Relaxed surfaces of Ga4Cu9 (P-43m)

Miller indices refer to the conventional cell with roughly a = 8.7 Å. A slab's termination, or an adsorbate's site, needn't be the most stable one. Unless it was free, the lattice is the bulk crystal's, which may come from another functional.

A (110) slab (72 Cu and 32 Ga atoms), relaxed in r2SCAN with the first 36 atoms held:
104
Lattice="8.6517 0 0 0 12.2354 0 0 0 24.9288" pbc="T T F"
Cu 5.232 6.118 10.687
Ga 1.061 0 10.906
Ga 1.651 4.017 11.087
Ga 1.651 8.218 11.087
Cu 5.909 2.122 11.162
Cu 5.909 10.113 11.162
Cu 7.181 0 11.486
Cu 2.743 1.757 11.527
Ga 7 4.436 11.506
Cu 2.82 6.118 11.535
Ga 7 7.799 11.506
Cu 2.743 10.479 11.527
Cu 0 2.175 11.581
Cu 4.326 3.943 11.58
Cu 0.258 6.118 11.644
Cu 4.326 8.292 11.58
Cu 0 10.06 11.581
Ga 4.622 0 11.741
Ga 4.622 6.118 13.188
Cu 0.258 0 13.284
Cu 4.326 2.174 13.349
Cu 0 3.942 13.348
Cu 0 8.293 13.348
Cu 4.326 10.061 13.349
Cu 2.82 0 13.394
Ga 7 1.681 13.423
Cu 2.743 4.361 13.401
Cu 7.181 6.118 13.443
Cu 2.743 7.875 13.401
Ga 7 10.554 13.423
Ga 1.651 2.101 13.842
Cu 5.909 3.996 13.766
Cu 5.909 8.24 13.766
Ga 1.651 10.135 13.842
Ga 1.061 6.118 14.022
Cu 5.232 0 14.242
Ga 4.688 0 7.018
Cu 2.9 1.693 7.321
Cu 8.548 2.272 7.334
Ga 7.051 4.378 7.253
Cu 0.159 6.118 7.273
Ga 7.051 7.858 7.253
Cu 8.548 9.963 7.334
Cu 2.9 10.543 7.321
Cu 7.255 0 7.433
Cu 4.221 3.897 7.353
Cu 2.843 6.118 7.37
Cu 4.221 8.338 7.353
Ga 1.06 0 7.517
Ga 1.657 3.998 7.489
Ga 1.657 8.238 7.489
Cu 5.894 2.097 7.591
Cu 5.894 10.139 7.591
Cu 5.28 6.118 7.983
Cu 3.007 0 9.392
Ga 7.566 1.545 9.409
Cu 1.476 2.075 9.372
Ga 4.07 2.276 9.43
Cu 8.456 3.924 9.441
Cu 5.842 3.998 9.392
Cu 3.421 4.834 9.424
Cu 1.266 6.118 9.429
Cu 7.375 6.118 9.438
Cu 3.421 7.402 9.424
Cu 5.842 8.238 9.392
Cu 8.456 8.311 9.441
Ga 4.07 9.959 9.43
Cu 1.476 10.161 9.372
Ga 7.566 10.691 9.409
Cu 5.561 0 9.463
Cu 1.266 0 15.499
Cu 7.375 0 15.49
Cu 3.421 1.284 15.504
Cu 5.842 2.12 15.536
Cu 8.456 2.193 15.487
Ga 4.07 3.842 15.499
Ga 7.566 4.573 15.52
Cu 3.007 6.118 15.537
Cu 5.561 6.118 15.466
Ga 7.566 7.662 15.52
Ga 4.07 8.394 15.499
Cu 8.456 10.042 15.487
Cu 5.842 10.115 15.536
Cu 3.421 10.951 15.504
Cu 1.476 4.043 15.556
Cu 1.476 8.192 15.556
Cu 5.28 0 16.945
Cu 5.894 4.021 17.337
Cu 5.894 8.215 17.337
Ga 1.657 2.12 17.44
Ga 1.06 6.118 17.412
Ga 1.657 10.115 17.44
Cu 7.255 6.118 17.496
Cu 2.843 0 17.558
Cu 4.221 2.22 17.575
Cu 8.548 3.846 17.594
Cu 2.9 4.425 17.608
Cu 2.9 7.81 17.608
Cu 8.548 8.39 17.594
Cu 4.221 10.015 17.575
Cu 0.159 0 17.656
Ga 7.051 1.74 17.676
Ga 7.051 10.495 17.676
Ga 4.688 6.118 17.911

A (110) slab (72 Cu and 32 Ga atoms), relaxed in r2SCAN with the first 52 atoms held:
104
Lattice="8.6517 0 0 0 12.2354 0 0 0 24.9288" pbc="T T F"
Ga 4.688 0 5.768
Ga 7.051 4.378 6.003
Cu 0.159 6.118 6.023
Ga 7.051 7.858 6.003
Cu 2.9 1.693 6.071
Cu 8.548 2.272 6.084
Cu 4.221 3.897 6.103
Cu 2.843 6.118 6.12
Cu 4.221 8.338 6.103
Cu 8.548 9.963 6.084
Cu 2.9 10.543 6.071
Cu 7.255 0 6.183
Ga 1.657 3.998 6.239
Ga 1.657 8.238 6.239
Ga 1.06 0 6.267
Cu 5.894 2.097 6.341
Cu 5.894 10.139 6.341
Cu 5.28 6.118 6.733
Cu 3.007 0 8.142
Cu 1.476 2.075 8.122
Cu 5.842 3.998 8.142
Cu 5.842 8.238 8.142
Cu 1.476 10.161 8.122
Cu 5.561 0 8.213
Ga 7.566 1.545 8.159
Ga 4.07 2.276 8.18
Cu 8.456 3.924 8.191
Cu 3.421 4.834 8.174
Cu 1.266 6.118 8.179
Cu 7.375 6.118 8.188
Cu 3.421 7.402 8.174
Cu 8.456 8.311 8.191
Ga 4.07 9.959 8.18
Ga 7.566 10.691 8.159
Cu 5.232 6.118 9.437
Ga 1.061 0 9.656
Ga 1.651 4.017 9.837
Ga 1.651 8.218 9.837
Cu 5.909 2.122 9.912
Cu 5.909 10.113 9.912
Cu 7.181 0 10.236
Cu 2.743 1.757 10.277
Cu 0 2.175 10.331
Cu 4.326 3.943 10.33
Ga 7 4.436 10.256
Cu 2.82 6.118 10.285
Ga 7 7.799 10.256
Cu 4.326 8.292 10.33
Cu 0 10.06 10.331
Cu 2.743 10.479 10.277
Cu 0.258 6.118 10.394
Ga 4.622 0 10.491
Ga 4.604 6.118 11.933
Cu 0.26 0 12.017
Cu 2.828 0 12.142
Cu 4.316 2.17 12.113
Cu 0.007 3.953 12.094
Cu 2.706 4.384 12.149
Cu 2.706 7.852 12.149
Cu 0.007 8.282 12.094
Cu 4.316 10.065 12.113
Ga 6.996 1.662 12.189
Cu 7.185 6.118 12.215
Ga 6.996 10.573 12.189
Cu 5.912 3.98 12.454
Cu 5.912 8.255 12.454
Ga 1.669 2.113 12.584
Ga 1.669 10.123 12.584
Ga 1 6.118 12.887
Cu 5.203 0 13.048
Cu 1.261 0 14.24
Cu 8.465 2.183 14.233
Ga 4.075 3.848 14.226
Cu 5.555 6.118 14.208
Ga 4.075 8.388 14.226
Cu 8.465 10.053 14.233
Cu 7.369 0 14.251
Cu 3.405 1.292 14.27
Cu 5.841 2.132 14.291
Cu 1.48 4.027 14.323
Ga 7.531 4.536 14.264
Cu 3.01 6.118 14.296
Ga 7.531 7.699 14.264
Cu 1.48 8.208 14.323
Cu 5.841 10.103 14.291
Cu 3.405 10.944 14.27
Cu 5.274 0 15.706
Cu 5.881 4.022 16.1
Cu 5.881 8.214 16.1
Ga 1.653 2.124 16.202
Ga 1.063 6.118 16.158
Cu 7.257 6.118 16.224
Ga 1.653 10.111 16.202
Cu 2.833 0 16.317
Cu 4.222 2.22 16.333
Cu 8.538 3.847 16.34
Cu 8.538 8.388 16.34
Cu 4.222 10.016 16.333
Cu 0.161 0 16.405
Ga 7.048 1.739 16.43
Cu 2.921 4.427 16.354
Cu 2.921 7.809 16.354
Ga 7.048 10.496 16.43
Ga 4.697 6.118 16.671

A (110) slab with H added as an adsorbate (72 Cu, 32 Ga and 1 H atoms), relaxed in r2SCAN with the first 52 atoms held:
105
Lattice="8.6517 0 0 0 12.2354 0 0 0 24.9288" pbc="T T F"
Ga 4.688 0 5.768
Ga 7.051 4.378 6.003
Cu 0.159 6.118 6.023
Ga 7.051 7.858 6.003
Cu 2.9 1.693 6.071
Cu 8.548 2.272 6.084
Cu 4.221 3.897 6.103
Cu 2.843 6.118 6.12
Cu 4.221 8.338 6.103
Cu 8.548 9.963 6.084
Cu 2.9 10.543 6.071
Cu 7.255 0 6.183
Ga 1.657 3.998 6.239
Ga 1.657 8.238 6.239
Ga 1.06 0 6.267
Cu 5.894 2.097 6.341
Cu 5.894 10.139 6.341
Cu 5.28 6.118 6.733
Cu 3.007 0 8.142
Cu 1.476 2.075 8.122
Cu 5.842 3.998 8.142
Cu 5.842 8.238 8.142
Cu 1.476 10.161 8.122
Cu 5.561 0 8.213
Ga 7.566 1.545 8.159
Ga 4.07 2.276 8.18
Cu 8.456 3.924 8.191
Cu 3.421 4.834 8.174
Cu 1.266 6.118 8.179
Cu 7.375 6.118 8.188
Cu 3.421 7.402 8.174
Cu 8.456 8.311 8.191
Ga 4.07 9.959 8.18
Ga 7.566 10.691 8.159
Cu 5.232 6.118 9.437
Ga 1.061 0 9.656
Ga 1.651 4.017 9.837
Ga 1.651 8.218 9.837
Cu 5.909 2.122 9.912
Cu 5.909 10.113 9.912
Cu 7.181 0 10.236
Cu 2.743 1.757 10.277
Cu 0 2.175 10.331
Cu 4.326 3.943 10.33
Ga 7 4.436 10.256
Cu 2.82 6.118 10.285
Ga 7 7.799 10.256
Cu 4.326 8.292 10.33
Cu 0 10.06 10.331
Cu 2.743 10.479 10.277
Cu 0.258 6.118 10.394
Ga 4.622 0 10.491
Ga 4.618 6.145 11.93
Cu 0.249 0.035 12.042
Cu 4.326 2.174 12.107
Cu 0.01 3.983 12.065
Cu 2.682 7.85 12.139
Cu 8.644 8.295 12.108
Cu 4.312 10.072 12.112
Cu 2.822 12.231 12.144
Ga 6.911 1.629 12.165
Cu 2.756 4.416 12.178
Cu 7.187 6.13 12.219
Ga 6.996 10.607 12.212
Cu 5.932 8.282 12.449
Ga 1.69 2.143 12.512
Cu 5.904 3.993 12.485
Ga 1.644 10.132 12.592
Ga 0.997 6.125 12.902
Cu 5.163 0.002 13.123
Cu 8.436 2.211 14.037
Cu 3.35 1.348 14.235
Cu 5.558 6.116 14.214
Ga 4.062 8.396 14.178
Cu 7.351 0.009 14.304
Cu 1.25 0.053 14.27
Cu 5.837 2.123 14.323
Ga 4.098 3.852 14.308
Cu 1.491 3.994 14.285
Ga 7.556 4.557 14.262
Cu 3.017 6.102 14.291
Ga 7.524 7.715 14.281
Cu 1.481 8.193 14.343
Cu 5.826 10.115 14.295
Cu 8.477 10.07 14.29
Cu 3.36 10.942 14.272
Cu 5.32 0.024 15.815
Ga 1.521 2.04 16.147
Cu 5.984 3.921 16.132
Cu 5.806 8.12 16.082
Cu 7.26 6.099 16.241
Ga 1.069 6.173 16.214
Ga 1.746 10.027 16.212
Ga 7.302 1.731 16.339
Cu 8.614 3.912 16.345
Cu 3.027 7.747 16.339
Cu 4.26 9.993 16.329
Cu 4.144 2.231 16.364
Cu 2.781 4.387 16.378
Cu 8.516 8.408 16.365
Cu 0.164 11.986 16.415
Cu 2.85 12.223 16.365
Ga 6.947 10.389 16.491
Ga 4.696 5.961 16.669
H 4.291 0.616 17.038

A (110) slab with H added as an adsorbate (72 Cu, 32 Ga and 1 H atoms), relaxed in r2SCAN with the first 52 atoms held:
105
Lattice="8.6517 0 0 0 12.2354 0 0 0 24.9288" pbc="T T F"
Ga 4.688 0 5.768
Ga 7.051 4.378 6.003
Cu 0.159 6.118 6.023
Ga 7.051 7.858 6.003
Cu 2.9 1.693 6.071
Cu 8.548 2.272 6.084
Cu 4.221 3.897 6.103
Cu 2.843 6.118 6.12
Cu 4.221 8.338 6.103
Cu 8.548 9.963 6.084
Cu 2.9 10.543 6.071
Cu 7.255 0 6.183
Ga 1.657 3.998 6.239
Ga 1.657 8.238 6.239
Ga 1.06 0 6.267
Cu 5.894 2.097 6.341
Cu 5.894 10.139 6.341
Cu 5.28 6.118 6.733
Cu 3.007 0 8.142
Cu 1.476 2.075 8.122
Cu 5.842 3.998 8.142
Cu 5.842 8.238 8.142
Cu 1.476 10.161 8.122
Cu 5.561 0 8.213
Ga 7.566 1.545 8.159
Ga 4.07 2.276 8.18
Cu 8.456 3.924 8.191
Cu 3.421 4.834 8.174
Cu 1.266 6.118 8.179
Cu 7.375 6.118 8.188
Cu 3.421 7.402 8.174
Cu 8.456 8.311 8.191
Ga 4.07 9.959 8.18
Ga 7.566 10.691 8.159
Cu 5.232 6.118 9.437
Ga 1.061 0 9.656
Ga 1.651 4.017 9.837
Ga 1.651 8.218 9.837
Cu 5.909 2.122 9.912
Cu 5.909 10.113 9.912
Cu 7.181 0 10.236
Cu 2.743 1.757 10.277
Cu 0 2.175 10.331
Cu 4.326 3.943 10.33
Ga 7 4.436 10.256
Cu 2.82 6.118 10.285
Ga 7 7.799 10.256
Cu 4.326 8.292 10.33
Cu 0 10.06 10.331
Cu 2.743 10.479 10.277
Cu 0.258 6.118 10.394
Ga 4.622 0 10.491
Ga 4.614 6.118 11.931
Cu 0.243 0 12.053
Cu 2.821 0 12.141
Cu 4.321 2.166 12.107
Cu 0.002 3.964 12.084
Cu 0.002 8.271 12.084
Cu 4.321 10.07 12.107
Ga 6.95 1.632 12.186
Cu 2.722 4.393 12.156
Cu 7.185 6.118 12.219
Cu 2.722 7.842 12.156
Ga 6.95 10.604 12.186
Ga 1.668 2.122 12.546
Cu 5.913 3.974 12.464
Cu 5.913 8.262 12.464
Ga 1.668 10.113 12.546
Ga 1.006 6.118 12.889
Cu 5.169 0 13.12
Cu 8.453 2.195 14.143
Cu 8.453 10.041 14.143
Cu 3.359 1.321 14.249
Ga 4.078 3.848 14.242
Cu 5.553 6.118 14.215
Ga 4.078 8.388 14.242
Cu 3.359 10.914 14.249
Cu 1.254 0 14.277
Cu 7.357 0 14.324
Cu 5.827 2.122 14.312
Cu 1.481 4.024 14.31
Ga 7.532 4.54 14.267
Cu 3.011 6.118 14.307
Ga 7.532 7.695 14.267
Cu 1.481 8.212 14.31
Cu 5.827 10.114 14.312
Cu 5.319 0 15.79
Cu 5.886 4.012 16.111
Cu 5.886 8.223 16.111
Ga 1.622 2.12 16.167
Ga 1.068 6.118 16.18
Cu 7.252 6.118 16.237
Ga 1.622 10.116 16.167
Cu 2.848 0 16.348
Cu 4.201 2.221 16.343
Cu 8.565 3.88 16.346
Cu 8.565 8.356 16.346
Cu 4.201 10.014 16.343
Ga 7.147 1.786 16.399
Cu 2.894 4.413 16.364
Cu 2.894 7.822 16.364
Ga 7.147 10.449 16.399
Cu 0.193 0 16.454
Ga 4.678 6.118 16.663
H 4.326 0 17.098

A (110) slab with H added as an adsorbate (72 Cu, 32 Ga and 1 H atoms), relaxed in r2SCAN with the first 52 atoms held:
105
Lattice="8.6517 0 0 0 12.2354 0 0 0 24.9288" pbc="T T F"
Ga 4.688 0 5.768
Ga 7.051 4.378 6.003
Cu 0.159 6.118 6.023
Ga 7.051 7.858 6.003
Cu 2.9 1.693 6.071
Cu 8.548 2.272 6.084
Cu 4.221 3.897 6.103
Cu 2.843 6.118 6.12
Cu 4.221 8.338 6.103
Cu 8.548 9.963 6.084
Cu 2.9 10.543 6.071
Cu 7.255 0 6.183
Ga 1.657 3.998 6.239
Ga 1.657 8.238 6.239
Ga 1.06 0 6.267
Cu 5.894 2.097 6.341
Cu 5.894 10.139 6.341
Cu 5.28 6.118 6.733
Cu 3.007 0 8.142
Cu 1.476 2.075 8.122
Cu 5.842 3.998 8.142
Cu 5.842 8.238 8.142
Cu 1.476 10.161 8.122
Cu 5.561 0 8.213
Ga 7.566 1.545 8.159
Ga 4.07 2.276 8.18
Cu 8.456 3.924 8.191
Cu 3.421 4.834 8.174
Cu 1.266 6.118 8.179
Cu 7.375 6.118 8.188
Cu 3.421 7.402 8.174
Cu 8.456 8.311 8.191
Ga 4.07 9.959 8.18
Ga 7.566 10.691 8.159
Cu 5.232 6.118 9.437
Ga 1.061 0 9.656
Ga 1.651 4.017 9.837
Ga 1.651 8.218 9.837
Cu 5.909 2.122 9.912
Cu 5.909 10.113 9.912
Cu 7.181 0 10.236
Cu 2.743 1.757 10.277
Cu 0 2.175 10.331
Cu 4.326 3.943 10.33
Ga 7 4.436 10.256
Cu 2.82 6.118 10.285
Ga 7 7.799 10.256
Cu 4.326 8.292 10.33
Cu 0 10.06 10.331
Cu 2.743 10.479 10.277
Cu 0.258 6.118 10.394
Ga 4.622 0 10.491
Ga 4.607 6.095 11.937
Cu 0.264 12.215 12.017
Cu 4.317 2.165 12.101
Cu 8.647 3.94 12.121
Cu 2.643 4.384 12.118
Cu 0.007 8.268 12.081
Cu 4.312 10.055 12.134
Cu 2.84 0.011 12.16
Ga 7.017 1.648 12.207
Cu 7.19 6.11 12.232
Cu 2.748 7.831 12.165
Ga 6.948 10.587 12.176
Cu 5.947 3.961 12.427
Cu 5.908 8.246 12.482
Ga 1.655 2.103 12.618
Ga 1.697 10.118 12.559
Ga 1.006 6.118 12.913
Cu 5.199 0.012 13.063
Ga 4.044 3.828 14.095
Cu 8.441 10.021 14.111
Cu 5.547 6.063 14.219
Cu 1.253 12.207 14.242
Cu 7.374 0.005 14.252
Cu 3.413 1.316 14.296
Cu 5.842 2.162 14.288
Cu 8.47 2.178 14.302
Ga 7.512 4.516 14.3
Ga 7.558 7.66 14.264
Cu 1.506 8.245 14.271
Ga 4.104 8.372 14.298
Cu 5.839 10.136 14.325
Cu 3.399 10.948 14.28
Cu 1.479 4.055 14.377
Cu 3.009 6.124 14.351
Cu 5.266 12.227 15.727
Cu 5.772 4.145 16.125
Ga 1.721 2.209 16.195
Cu 7.235 6.16 16.249
Cu 6.092 8.415 16.155
Ga 1.558 10.229 16.196
Cu 2.84 0.036 16.327
Cu 3.072 4.51 16.347
Ga 1.039 6.036 16.254
Cu 8.642 8.356 16.329
Cu 4.155 9.979 16.33
Cu 0.184 0.252 16.414
Cu 4.262 2.207 16.404
Cu 8.456 3.807 16.388
Cu 2.67 7.892 16.409
Ga 7.259 10.609 16.369
Ga 6.92 1.774 16.481
Ga 4.675 6.491 16.586
H 4.371 3.743 17.145

A (110) slab with S added as an adsorbate (72 Cu, 32 Ga and 1 S atoms), relaxed in r2SCAN with the first 52 atoms held:
105
Lattice="8.6517 0 0 0 12.2354 0 0 0 24.9288" pbc="T T F"
Ga 4.688 0 5.768
Ga 7.051 4.378 6.003
Cu 0.159 6.118 6.023
Ga 7.051 7.858 6.003
Cu 2.9 1.693 6.071
Cu 8.548 2.272 6.084
Cu 4.221 3.897 6.103
Cu 2.843 6.118 6.12
Cu 4.221 8.338 6.103
Cu 8.548 9.963 6.084
Cu 2.9 10.543 6.071
Cu 7.255 0 6.183
Ga 1.657 3.998 6.239
Ga 1.657 8.238 6.239
Ga 1.06 0 6.267
Cu 5.894 2.097 6.341
Cu 5.894 10.139 6.341
Cu 5.28 6.118 6.733
Cu 3.007 0 8.142
Cu 1.476 2.075 8.122
Cu 5.842 3.998 8.142
Cu 5.842 8.238 8.142
Cu 1.476 10.161 8.122
Cu 5.561 0 8.213
Ga 7.566 1.545 8.159
Ga 4.07 2.276 8.18
Cu 8.456 3.924 8.191
Cu 3.421 4.834 8.174
Cu 1.266 6.118 8.179
Cu 7.375 6.118 8.188
Cu 3.421 7.402 8.174
Cu 8.456 8.311 8.191
Ga 4.07 9.959 8.18
Ga 7.566 10.691 8.159
Cu 5.232 6.118 9.437
Ga 1.061 0 9.656
Ga 1.651 4.017 9.837
Ga 1.651 8.218 9.837
Cu 5.909 2.122 9.912
Cu 5.909 10.113 9.912
Cu 7.181 0 10.236
Cu 2.743 1.757 10.277
Cu 0 2.175 10.331
Cu 4.326 3.943 10.33
Ga 7 4.436 10.256
Cu 2.82 6.118 10.285
Ga 7 7.799 10.256
Cu 4.326 8.292 10.33
Cu 0 10.06 10.331
Cu 2.743 10.479 10.277
Cu 0.258 6.118 10.394
Ga 4.622 0 10.491
Ga 4.607 6.133 11.947
Cu 0.268 0.041 12.02
Cu 4.327 2.175 12.113
Cu 0.01 3.978 12.095
Cu 2.706 4.431 12.146
Cu 2.671 7.849 12.135
Cu 8.647 8.303 12.113
Cu 4.316 10.079 12.109
Cu 2.851 0.009 12.172
Ga 6.923 1.639 12.161
Cu 7.191 6.131 12.24
Ga 7.022 10.59 12.203
Cu 5.92 8.268 12.434
Ga 1.738 2.137 12.543
Cu 5.932 3.989 12.471
Ga 1.661 10.145 12.614
Ga 0.995 6.126 12.932
Cu 5.205 0.006 13.077
Cu 8.455 2.206 14.018
Ga 4.052 8.439 14.141
Cu 1.27 0.066 14.245
Ga 4.081 3.867 14.228
Cu 5.558 6.072 14.243
Cu 7.375 0.017 14.263
Cu 3.436 1.367 14.332
Cu 5.864 2.165 14.34
Cu 1.516 3.985 14.294
Ga 7.546 4.531 14.302
Ga 7.507 7.75 14.276
Cu 1.466 8.198 14.338
Cu 5.859 10.095 14.282
Cu 8.488 10.097 14.318
Cu 3.416 10.984 14.281
Cu 3.015 6.112 14.376
Cu 5.289 0.084 15.729
Cu 5.83 8.188 16.098
Ga 1.518 2.003 16.151
Cu 7.288 6.158 16.205
Ga 1.076 6.251 16.249
Ga 1.772 10.064 16.219
Cu 2.858 0.012 16.333
Ga 7.345 1.681 16.334
Cu 6.152 3.905 16.266
Cu 3.009 7.879 16.317
Cu 4.192 2.283 16.428
Cu 0.034 3.94 16.359
Cu 8.495 8.488 16.366
Cu 4.297 10.09 16.354
Cu 0.179 11.949 16.407
Cu 2.618 4.34 16.456
Ga 6.882 10.488 16.513
Ga 4.656 6.111 16.623
S 4.446 4.1 17.822

A (110) slab with S added as an adsorbate (72 Cu, 32 Ga and 1 S atoms), relaxed in r2SCAN with the first 52 atoms held:
105
Lattice="8.6517 0 0 0 12.2354 0 0 0 24.9288" pbc="T T F"
Ga 4.688 0 5.768
Ga 7.051 4.378 6.003
Cu 0.159 6.118 6.023
Ga 7.051 7.858 6.003
Cu 2.9 1.693 6.071
Cu 8.548 2.272 6.084
Cu 4.221 3.897 6.103
Cu 2.843 6.118 6.12
Cu 4.221 8.338 6.103
Cu 8.548 9.963 6.084
Cu 2.9 10.543 6.071
Cu 7.255 0 6.183
Ga 1.657 3.998 6.239
Ga 1.657 8.238 6.239
Ga 1.06 0 6.267
Cu 5.894 2.097 6.341
Cu 5.894 10.139 6.341
Cu 5.28 6.118 6.733
Cu 3.007 0 8.142
Cu 1.476 2.075 8.122
Cu 5.842 3.998 8.142
Cu 5.842 8.238 8.142
Cu 1.476 10.161 8.122
Cu 5.561 0 8.213
Ga 7.566 1.545 8.159
Ga 4.07 2.276 8.18
Cu 8.456 3.924 8.191
Cu 3.421 4.834 8.174
Cu 1.266 6.118 8.179
Cu 7.375 6.118 8.188
Cu 3.421 7.402 8.174
Cu 8.456 8.311 8.191
Ga 4.07 9.959 8.18
Ga 7.566 10.691 8.159
Cu 5.232 6.118 9.437
Ga 1.061 0 9.656
Ga 1.651 4.017 9.837
Ga 1.651 8.218 9.837
Cu 5.909 2.122 9.912
Cu 5.909 10.113 9.912
Cu 7.181 0 10.236
Cu 2.743 1.757 10.277
Cu 0 2.175 10.331
Cu 4.326 3.943 10.33
Ga 7 4.436 10.256
Cu 2.82 6.118 10.285
Ga 7 7.799 10.256
Cu 4.326 8.292 10.33
Cu 0 10.06 10.331
Cu 2.743 10.479 10.277
Cu 0.258 6.118 10.394
Ga 4.622 0 10.491
Ga 4.616 6.108 11.926
Cu 0.263 12.195 12.02
Cu 2.831 0.009 12.149
Cu 4.312 2.174 12.116
Cu 8.636 3.936 12.124
Cu 2.663 4.373 12.145
Cu 0.021 8.264 12.066
Cu 4.326 10.064 12.107
Ga 7.027 1.643 12.208
Cu 7.2 6.106 12.236
Cu 2.726 7.825 12.162
Ga 6.951 10.599 12.175
Cu 5.942 3.971 12.438
Cu 5.925 8.251 12.468
Ga 1.634 2.095 12.605
Ga 1.704 10.111 12.557
Ga 0.989 6.117 12.909
Cu 5.214 0.012 13.064
Ga 4.065 3.837 14.143
Cu 8.448 10.03 14.093
Cu 5.563 6.127 14.204
Cu 3.418 1.269 14.269
Cu 5.879 2.17 14.296
Ga 7.516 4.496 14.321
Cu 3.019 6.131 14.283
Ga 7.563 7.682 14.264
Cu 1.502 8.251 14.303
Ga 4.102 8.367 14.264
Cu 5.848 10.099 14.301
Cu 3.406 10.923 14.259
Cu 1.251 12.204 14.252
Cu 7.377 12.233 14.3
Cu 8.479 2.163 14.36
Cu 1.461 4.056 14.357
Cu 5.249 12.158 15.702
Cu 5.739 4.14 16.049
Cu 5.988 8.315 16.129
Ga 1.813 2.244 16.177
Ga 1.082 6.101 16.231
Cu 7.258 6.151 16.241
Ga 1.569 10.191 16.196
Cu 2.855 0.008 16.312
Cu 3.071 4.507 16.31
Cu 8.602 8.365 16.341
Cu 4.156 9.969 16.327
Cu 4.272 2.19 16.369
Cu 8.548 3.921 16.435
Cu 2.799 7.852 16.384
Ga 7.214 10.534 16.367
Cu 0.227 0.18 16.451
Ga 6.722 1.689 16.545
Ga 4.704 6.305 16.681
S 8.588 2.085 17.854
